Relaxed structures from a DFT study of H2 adsorbed on Ir(111) precovered with 7.8 F per nm²

They can include metastable forms and reference structures, such as a clean host or a free molecule. Learned potentials proposed many of the starting structures, and made any amorphous part.

A slab (F8H2Ir96), relaxed in rev-vdW-DF2 with the first 64 atoms held:
106
Lattice="10.9144 0 0 -5.4572 9.4522 0 0 0 27.5" pbc="T T F"
Ir 1.364 0.788 6
Ir 4.093 0.788 6
Ir 6.822 0.788 6
Ir 9.55 0.788 6
Ir 0 3.151 6
Ir 2.729 3.151 6
Ir 5.457 3.151 6
Ir 8.186 3.151 6
Ir -1.364 5.514 6
Ir 1.364 5.514 6
Ir 4.093 5.514 6
Ir 6.822 5.514 6
Ir -2.729 7.877 6
Ir 0 7.877 6
Ir 2.729 7.877 6
Ir 5.457 7.877 6
Ir 0 0 8.228
Ir 2.729 0 8.228
Ir 5.457 0 8.228
Ir 8.186 0 8.228
Ir -1.364 2.363 8.228
Ir 1.364 2.363 8.228
Ir 4.093 2.363 8.228
Ir 6.822 2.363 8.228
Ir -2.729 4.726 8.228
Ir 0 4.726 8.228
Ir 2.729 4.726 8.228
Ir 5.457 4.726 8.228
Ir -4.093 7.089 8.228
Ir -1.364 7.089 8.228
Ir 1.364 7.089 8.228
Ir 4.093 7.089 8.228
Ir 0 1.575 10.456
Ir 2.729 1.575 10.456
Ir 5.457 1.575 10.456
Ir 8.186 1.575 10.456
Ir -1.364 3.938 10.456
Ir 1.364 3.938 10.456
Ir 4.093 3.938 10.456
Ir 6.822 3.938 10.456
Ir -2.729 6.301 10.456
Ir 0 6.301 10.456
Ir 2.729 6.301 10.456
Ir 5.457 6.301 10.456
Ir -4.093 8.665 10.456
Ir -1.364 8.665 10.456
Ir 1.364 8.665 10.456
Ir 4.093 8.665 10.456
Ir 1.364 0.788 12.684
Ir 4.093 0.788 12.684
Ir 6.822 0.788 12.684
Ir 9.55 0.788 12.684
Ir 0 3.151 12.684
Ir 2.729 3.151 12.684
Ir 5.457 3.151 12.684
Ir 8.186 3.151 12.684
Ir -1.364 5.514 12.684
Ir 1.364 5.514 12.684
Ir 4.093 5.514 12.684
Ir 6.822 5.514 12.684
Ir -2.729 7.877 12.684
Ir 0 7.877 12.684
Ir 2.729 7.877 12.684
Ir 5.457 7.877 12.684
Ir 0.01 0.006 14.905
Ir 5.439 0.009 14.928
Ir 1.376 2.329 14.94
Ir -1.348 2.355 14.897
Ir 6.805 2.373 14.929
Ir 0.004 4.721 14.865
Ir 2.756 4.707 14.904
Ir 8.169 4.732 14.928
Ir -1.389 7.104 14.925
Ir 1.366 7.086 14.864
Ir 4.129 7.077 14.901
Ir 2.733 9.448 14.867
Ir 2.736 0.003 14.957
Ir 4.094 2.362 14.974
Ir 5.461 4.722 14.973
Ir 6.823 7.08 14.951
Ir 8.209 1.54 17.043
Ir -1.321 3.936 17.041
Ir 0.045 6.279 17.046
Ir 1.409 8.633 17.045
Ir 4.055 8.669 17.048
Ir 5.502 1.549 17.108
Ir -0.027 1.586 17.118
Ir 2.713 1.585 17.119
Ir 6.863 3.913 17.107
Ir 1.335 3.976 17.052
Ir 4.057 3.962 17.117
Ir -2.69 6.278 17.105
Ir 2.693 6.323 17.054
Ir 5.423 6.327 17.115
Ir -1.322 8.637 17.105
Ir -4.1 8.658 17.171
H -3.694 8.442 18.828
H -4.494 8.896 18.826
F 5.549 1.523 19.019
F 2.706 1.583 19.029
F 6.917 3.884 19.016
F 4.01 3.99 19.026
F -2.66 6.258 19.029
F 5.388 6.379 19.038
F -1.282 8.612 19.028
F -0.099 1.539 19.064

A slab (F8H2Ir96), relaxed in rev-vdW-DF2 with the first 64 atoms held:
106
Lattice="10.9144 0 0 -5.4572 9.4522 0 0 0 27.5" pbc="T T F"
Ir 1.364 0.788 6
Ir 4.093 0.788 6
Ir 6.822 0.788 6
Ir 9.55 0.788 6
Ir 0 3.151 6
Ir 2.729 3.151 6
Ir 5.457 3.151 6
Ir 8.186 3.151 6
Ir -1.364 5.514 6
Ir 1.364 5.514 6
Ir 4.093 5.514 6
Ir 6.822 5.514 6
Ir -2.729 7.877 6
Ir 0 7.877 6
Ir 2.729 7.877 6
Ir 5.457 7.877 6
Ir 0 0 8.228
Ir 2.729 0 8.228
Ir 5.457 0 8.228
Ir 8.186 0 8.228
Ir -1.364 2.363 8.228
Ir 1.364 2.363 8.228
Ir 4.093 2.363 8.228
Ir 6.822 2.363 8.228
Ir -2.729 4.726 8.228
Ir 0 4.726 8.228
Ir 2.729 4.726 8.228
Ir 5.457 4.726 8.228
Ir -4.093 7.089 8.228
Ir -1.364 7.089 8.228
Ir 1.364 7.089 8.228
Ir 4.093 7.089 8.228
Ir 0 1.575 10.456
Ir 2.729 1.575 10.456
Ir 5.457 1.575 10.456
Ir 8.186 1.575 10.456
Ir -1.364 3.938 10.456
Ir 1.364 3.938 10.456
Ir 4.093 3.938 10.456
Ir 6.822 3.938 10.456
Ir -2.729 6.301 10.456
Ir 0 6.301 10.456
Ir 2.729 6.301 10.456
Ir 5.457 6.301 10.456
Ir -4.093 8.665 10.456
Ir -1.364 8.665 10.456
Ir 1.364 8.665 10.456
Ir 4.093 8.665 10.456
Ir 1.364 0.788 12.684
Ir 4.093 0.788 12.684
Ir 6.822 0.788 12.684
Ir 9.55 0.788 12.684
Ir 0 3.151 12.684
Ir 2.729 3.151 12.684
Ir 5.457 3.151 12.684
Ir 8.186 3.151 12.684
Ir -1.364 5.514 12.684
Ir 1.364 5.514 12.684
Ir 4.093 5.514 12.684
Ir 6.822 5.514 12.684
Ir -2.729 7.877 12.684
Ir 0 7.877 12.684
Ir 2.729 7.877 12.684
Ir 5.457 7.877 12.684
Ir 2.745 0.003 14.94
Ir 5.443 0.007 14.926
Ir 1.397 2.343 14.899
Ir -1.358 2.359 14.867
Ir 6.806 2.373 14.931
Ir 0.006 4.724 14.865
Ir 2.756 4.728 14.94
Ir 8.169 4.734 14.928
Ir -1.387 7.104 14.924
Ir 1.382 7.079 14.897
Ir 4.111 7.066 14.935
Ir 6.824 7.073 14.944
Ir -5.431 9.433 14.893
Ir 2.735 9.447 14.868
Ir 4.097 2.365 14.973
Ir 5.461 4.721 14.978
Ir 8.232 1.554 17.05
Ir -1.321 3.911 17.047
Ir 0.016 6.27 17.04
Ir 1.401 8.663 17.04
Ir -0.033 1.589 17.058
Ir 2.687 1.593 17.11
Ir 5.499 1.551 17.108
Ir 1.313 3.941 17.05
Ir 4.071 3.94 17.121
Ir 6.869 3.912 17.11
Ir -2.691 6.284 17.101
Ir 2.698 6.321 17.119
Ir 5.447 6.322 17.115
Ir -1.332 8.643 17.099
Ir 4.073 8.708 17.054
Ir -4.141 8.696 17.18
H -4.284 8.249 18.834
H -3.798 9.03 18.832
F 5.542 1.518 19.019
F 2.618 1.582 19.041
F 4.057 3.94 19.02
F 6.925 3.884 19.019
F -2.656 6.269 19.023
F 2.633 6.365 19.048
F 5.458 6.367 19.036
F -1.296 8.622 19.02

A slab (F8H2Ir96), relaxed in rev-vdW-DF2 with the first 64 atoms held:
106
Lattice="10.9144 0 0 -5.4572 9.4522 0 0 0 27.5" pbc="T T F"
Ir 1.364 0.788 6
Ir 4.093 0.788 6
Ir 6.822 0.788 6
Ir 9.55 0.788 6
Ir 0 3.151 6
Ir 2.729 3.151 6
Ir 5.457 3.151 6
Ir 8.186 3.151 6
Ir -1.364 5.514 6
Ir 1.364 5.514 6
Ir 4.093 5.514 6
Ir 6.822 5.514 6
Ir -2.729 7.877 6
Ir 0 7.877 6
Ir 2.729 7.877 6
Ir 5.457 7.877 6
Ir 0 0 8.228
Ir 2.729 0 8.228
Ir 5.457 0 8.228
Ir 8.186 0 8.228
Ir -1.364 2.363 8.228
Ir 1.364 2.363 8.228
Ir 4.093 2.363 8.228
Ir 6.822 2.363 8.228
Ir -2.729 4.726 8.228
Ir 0 4.726 8.228
Ir 2.729 4.726 8.228
Ir 5.457 4.726 8.228
Ir -4.093 7.089 8.228
Ir -1.364 7.089 8.228
Ir 1.364 7.089 8.228
Ir 4.093 7.089 8.228
Ir 0 1.575 10.456
Ir 2.729 1.575 10.456
Ir 5.457 1.575 10.456
Ir 8.186 1.575 10.456
Ir -1.364 3.938 10.456
Ir 1.364 3.938 10.456
Ir 4.093 3.938 10.456
Ir 6.822 3.938 10.456
Ir -2.729 6.301 10.456
Ir 0 6.301 10.456
Ir 2.729 6.301 10.456
Ir 5.457 6.301 10.456
Ir -4.093 8.665 10.456
Ir -1.364 8.665 10.456
Ir 1.364 8.665 10.456
Ir 4.093 8.665 10.456
Ir 1.364 0.788 12.684
Ir 4.093 0.788 12.684
Ir 6.822 0.788 12.684
Ir 9.55 0.788 12.684
Ir 0 3.151 12.684
Ir 2.729 3.151 12.684
Ir 5.457 3.151 12.684
Ir 8.186 3.151 12.684
Ir -1.364 5.514 12.684
Ir 1.364 5.514 12.684
Ir 4.093 5.514 12.684
Ir 6.822 5.514 12.684
Ir -2.729 7.877 12.684
Ir 0 7.877 12.684
Ir 2.729 7.877 12.684
Ir 5.457 7.877 12.684
Ir 8.172 0.01 14.933
Ir 4.117 2.343 14.907
Ir 1.368 2.356 14.861
Ir 9.535 2.37 14.933
Ir -0.019 4.739 14.927
Ir 2.729 4.726 14.864
Ir 5.486 4.715 14.907
Ir -4.068 7.085 14.92
Ir 1.344 7.1 14.927
Ir 4.101 7.09 14.861
Ir -5.444 9.444 14.884
Ir -2.713 9.432 14.922
Ir 6.825 2.361 14.97
Ir -2.725 4.726 14.97
Ir -1.368 7.092 14.973
Ir 0.002 9.449 14.971
Ir 0.037 1.571 17.043
Ir 1.41 3.918 17.046
Ir 2.77 6.273 17.046
Ir 5.409 6.309 17.05
Ir 4.117 8.636 17.043
Ir 2.699 1.615 17.05
Ir 5.421 1.599 17.115
Ir 8.222 1.555 17.106
Ir -1.323 3.916 17.104
Ir 4.052 3.963 17.054
Ir 6.783 3.958 17.115
Ir -2.749 6.305 17.116
Ir 0.04 6.278 17.105
Ir 1.405 8.64 17.105
Ir -1.378 8.681 17.117
Ir -4.13 8.688 17.221
H -4.268 8.19 18.809
H -3.838 9.099 18.813
F 8.277 1.523 19.017
F 5.37 1.627 19.025
F -1.27 3.881 19.016
F 6.733 3.99 19.025
F 0.094 6.248 19.015
F -2.79 6.315 19.032
F 1.462 8.612 19.016
F -1.405 8.711 19.032

A slab (F8H2Ir96), relaxed in rev-vdW-DF2 with the first 64 atoms held:
106
Lattice="10.9144 0 0 -5.4572 9.4522 0 0 0 27.5" pbc="T T F"
Ir 1.364 0.788 6
Ir 4.093 0.788 6
Ir 6.822 0.788 6
Ir 9.55 0.788 6
Ir 0 3.151 6
Ir 2.729 3.151 6
Ir 5.457 3.151 6
Ir 8.186 3.151 6
Ir -1.364 5.514 6
Ir 1.364 5.514 6
Ir 4.093 5.514 6
Ir 6.822 5.514 6
Ir -2.729 7.877 6
Ir 0 7.877 6
Ir 2.729 7.877 6
Ir 5.457 7.877 6
Ir 0 0 8.228
Ir 2.729 0 8.228
Ir 5.457 0 8.228
Ir 8.186 0 8.228
Ir -1.364 2.363 8.228
Ir 1.364 2.363 8.228
Ir 4.093 2.363 8.228
Ir 6.822 2.363 8.228
Ir -2.729 4.726 8.228
Ir 0 4.726 8.228
Ir 2.729 4.726 8.228
Ir 5.457 4.726 8.228
Ir -4.093 7.089 8.228
Ir -1.364 7.089 8.228
Ir 1.364 7.089 8.228
Ir 4.093 7.089 8.228
Ir 0 1.575 10.456
Ir 2.729 1.575 10.456
Ir 5.457 1.575 10.456
Ir 8.186 1.575 10.456
Ir -1.364 3.938 10.456
Ir 1.364 3.938 10.456
Ir 4.093 3.938 10.456
Ir 6.822 3.938 10.456
Ir -2.729 6.301 10.456
Ir 0 6.301 10.456
Ir 2.729 6.301 10.456
Ir 5.457 6.301 10.456
Ir -4.093 8.665 10.456
Ir -1.364 8.665 10.456
Ir 1.364 8.665 10.456
Ir 4.093 8.665 10.456
Ir 1.364 0.788 12.684
Ir 4.093 0.788 12.684
Ir 6.822 0.788 12.684
Ir 9.55 0.788 12.684
Ir 0 3.151 12.684
Ir 2.729 3.151 12.684
Ir 5.457 3.151 12.684
Ir 8.186 3.151 12.684
Ir -1.364 5.514 12.684
Ir 1.364 5.514 12.684
Ir 4.093 5.514 12.684
Ir 6.822 5.514 12.684
Ir -2.729 7.877 12.684
Ir 0 7.877 12.684
Ir 2.729 7.877 12.684
Ir 5.457 7.877 12.684
Ir 0.002 0.016 14.902
Ir 2.736 0.027 14.899
Ir 5.475 0.007 14.939
Ir 8.178 0.004 14.944
Ir 6.824 2.344 14.939
Ir 9.556 2.34 14.937
Ir 0.029 4.709 14.897
Ir 5.437 4.705 14.899
Ir 8.189 4.712 14.868
Ir -4.094 7.09 14.864
Ir -1.351 7.093 14.868
Ir 1.387 7.096 14.937
Ir 4.08 7.08 14.901
Ir 1.374 2.368 14.965
Ir 4.099 2.36 14.969
Ir 2.73 4.715 14.965
Ir 0.002 1.547 17.114
Ir 2.735 1.529 17.113
Ir 5.473 1.566 17.116
Ir 8.208 1.586 17.119
Ir -1.397 3.985 17.052
Ir 1.326 3.961 17.108
Ir 4.136 3.956 17.113
Ir 6.861 3.986 17.051
Ir -2.724 6.299 17.067
Ir -0.057 6.306 17.052
Ir 2.754 6.314 17.114
Ir 5.512 6.315 17.052
Ir -4.078 8.61 17.052
Ir -1.386 8.606 17.051
Ir 1.366 8.64 17.119
Ir 4.153 8.63 17.051
F -0.002 1.486 19.029
F 2.74 1.465 19.022
F 5.478 1.563 19.02
F 8.214 1.629 19.033
F 1.264 3.997 19.019
F 4.195 3.984 19.022
F 2.805 6.348 19.029
F 1.331 8.612 19.033
H -2.924 5.938 20.32
H -2.422 6.5 20.334

A slab (F8H2Ir96), relaxed in rev-vdW-DF2 with the first 64 atoms held:
106
Lattice="10.9144 0 0 -5.4572 9.4522 0 0 0 27.5" pbc="T T F"
Ir 1.364 0.788 6
Ir 4.093 0.788 6
Ir 6.822 0.788 6
Ir 9.55 0.788 6
Ir 0 3.151 6
Ir 2.729 3.151 6
Ir 5.457 3.151 6
Ir 8.186 3.151 6
Ir -1.364 5.514 6
Ir 1.364 5.514 6
Ir 4.093 5.514 6
Ir 6.822 5.514 6
Ir -2.729 7.877 6
Ir 0 7.877 6
Ir 2.729 7.877 6
Ir 5.457 7.877 6
Ir 0 0 8.228
Ir 2.729 0 8.228
Ir 5.457 0 8.228
Ir 8.186 0 8.228
Ir -1.364 2.363 8.228
Ir 1.364 2.363 8.228
Ir 4.093 2.363 8.228
Ir 6.822 2.363 8.228
Ir -2.729 4.726 8.228
Ir 0 4.726 8.228
Ir 2.729 4.726 8.228
Ir 5.457 4.726 8.228
Ir -4.093 7.089 8.228
Ir -1.364 7.089 8.228
Ir 1.364 7.089 8.228
Ir 4.093 7.089 8.228
Ir 0 1.575 10.456
Ir 2.729 1.575 10.456
Ir 5.457 1.575 10.456
Ir 8.186 1.575 10.456
Ir -1.364 3.938 10.456
Ir 1.364 3.938 10.456
Ir 4.093 3.938 10.456
Ir 6.822 3.938 10.456
Ir -2.729 6.301 10.456
Ir 0 6.301 10.456
Ir 2.729 6.301 10.456
Ir 5.457 6.301 10.456
Ir -4.093 8.665 10.456
Ir -1.364 8.665 10.456
Ir 1.364 8.665 10.456
Ir 4.093 8.665 10.456
Ir 1.364 0.788 12.684
Ir 4.093 0.788 12.684
Ir 6.822 0.788 12.684
Ir 9.55 0.788 12.684
Ir 0 3.151 12.684
Ir 2.729 3.151 12.684
Ir 5.457 3.151 12.684
Ir 8.186 3.151 12.684
Ir -1.364 5.514 12.684
Ir 1.364 5.514 12.684
Ir 4.093 5.514 12.684
Ir 6.822 5.514 12.684
Ir -2.729 7.877 12.684
Ir 0 7.877 12.684
Ir 2.729 7.877 12.684
Ir 5.457 7.877 12.684
Ir 8.165 0.012 14.931
Ir 4.12 2.347 14.908
Ir 1.366 2.362 14.867
Ir 9.529 2.375 14.931
Ir -0.021 4.738 14.931
Ir 2.73 4.725 14.867
Ir 5.485 4.71 14.908
Ir -4.066 7.074 14.909
Ir 1.343 7.101 14.931
Ir 4.094 7.088 14.867
Ir -2.702 9.436 14.908
Ir -5.455 9.451 14.867
Ir 6.825 2.361 14.974
Ir -2.726 4.724 14.974
Ir -1.361 7.087 14.974
Ir 0.003 9.45 14.974
Ir 0.046 1.549 17.049
Ir 1.41 3.912 17.049
Ir 2.775 6.275 17.049
Ir 4.139 8.637 17.049
Ir 2.689 1.598 17.055
Ir 5.419 1.597 17.12
Ir 8.227 1.551 17.108
Ir -1.323 3.914 17.109
Ir 4.054 3.961 17.055
Ir 6.783 3.96 17.12
Ir -2.767 6.323 17.121
Ir 0.041 6.277 17.109
Ir 5.418 6.324 17.055
Ir 1.405 8.64 17.108
Ir -4.132 8.687 17.059
Ir -1.403 8.686 17.12
F 8.275 1.525 19.017
F 5.373 1.625 19.028
F -1.274 3.888 19.017
F 6.737 3.988 19.027
F -2.809 6.348 19.028
F 0.086 6.253 19.018
F 1.454 8.614 19.017
F -1.444 8.714 19.03
H -3.744 8.841 20.521
H -4.486 8.924 20.632

A slab (F8H2Ir96), relaxed in rev-vdW-DF2 with the first 64 atoms held:
106
Lattice="10.9144 0 0 -5.4572 9.4522 0 0 0 27.5" pbc="T T F"
Ir 1.364 0.788 6
Ir 4.093 0.788 6
Ir 6.822 0.788 6
Ir 9.55 0.788 6
Ir 0 3.151 6
Ir 2.729 3.151 6
Ir 5.457 3.151 6
Ir 8.186 3.151 6
Ir -1.364 5.514 6
Ir 1.364 5.514 6
Ir 4.093 5.514 6
Ir 6.822 5.514 6
Ir -2.729 7.877 6
Ir 0 7.877 6
Ir 2.729 7.877 6
Ir 5.457 7.877 6
Ir 0 0 8.228
Ir 2.729 0 8.228
Ir 5.457 0 8.228
Ir 8.186 0 8.228
Ir -1.364 2.363 8.228
Ir 1.364 2.363 8.228
Ir 4.093 2.363 8.228
Ir 6.822 2.363 8.228
Ir -2.729 4.726 8.228
Ir 0 4.726 8.228
Ir 2.729 4.726 8.228
Ir 5.457 4.726 8.228
Ir -4.093 7.089 8.228
Ir -1.364 7.089 8.228
Ir 1.364 7.089 8.228
Ir 4.093 7.089 8.228
Ir 0 1.575 10.456
Ir 2.729 1.575 10.456
Ir 5.457 1.575 10.456
Ir 8.186 1.575 10.456
Ir -1.364 3.938 10.456
Ir 1.364 3.938 10.456
Ir 4.093 3.938 10.456
Ir 6.822 3.938 10.456
Ir -2.729 6.301 10.456
Ir 0 6.301 10.456
Ir 2.729 6.301 10.456
Ir 5.457 6.301 10.456
Ir -4.093 8.665 10.456
Ir -1.364 8.665 10.456
Ir 1.364 8.665 10.456
Ir 4.093 8.665 10.456
Ir 1.364 0.788 12.684
Ir 4.093 0.788 12.684
Ir 6.822 0.788 12.684
Ir 9.55 0.788 12.684
Ir 0 3.151 12.684
Ir 2.729 3.151 12.684
Ir 5.457 3.151 12.684
Ir 8.186 3.151 12.684
Ir -1.364 5.514 12.684
Ir 1.364 5.514 12.684
Ir 4.093 5.514 12.684
Ir 6.822 5.514 12.684
Ir -2.729 7.877 12.684
Ir 0 7.877 12.684
Ir 2.729 7.877 12.684
Ir 5.457 7.877 12.684
Ir 0.002 -0.001 14.867
Ir 8.165 0.012 14.931
Ir 4.12 2.347 14.908
Ir 1.366 2.363 14.867
Ir 9.529 2.375 14.931
Ir -0.021 4.738 14.931
Ir 2.73 4.725 14.867
Ir 5.485 4.71 14.908
Ir -4.065 7.073 14.908
Ir 1.343 7.101 14.931
Ir 4.094 7.088 14.867
Ir -2.701 9.436 14.908
Ir 6.825 2.361 14.974
Ir -2.725 4.724 14.975
Ir -1.361 7.087 14.975
Ir 0.003 9.45 14.975
Ir 0.046 1.549 17.05
Ir 2.775 6.275 17.05
Ir 4.139 8.638 17.049
Ir 2.69 1.598 17.055
Ir 5.419 1.598 17.12
Ir 8.228 1.552 17.109
Ir -1.322 3.915 17.11
Ir 1.411 3.912 17.051
Ir 4.054 3.961 17.055
Ir 6.784 3.961 17.12
Ir -2.766 6.324 17.12
Ir 0.042 6.278 17.11
Ir 5.418 6.324 17.055
Ir 1.406 8.641 17.109
Ir -4.132 8.687 17.055
Ir -1.402 8.687 17.12
F 8.269 1.524 19.017
F 5.372 1.623 19.027
F -1.281 3.889 19.019
F 6.736 3.987 19.027
F -2.814 6.349 19.027
F 0.082 6.25 19.019
F 1.448 8.614 19.017
F -1.452 8.714 19.027
H 1.1 4.088 21.139
H 1.675 3.703 21.435
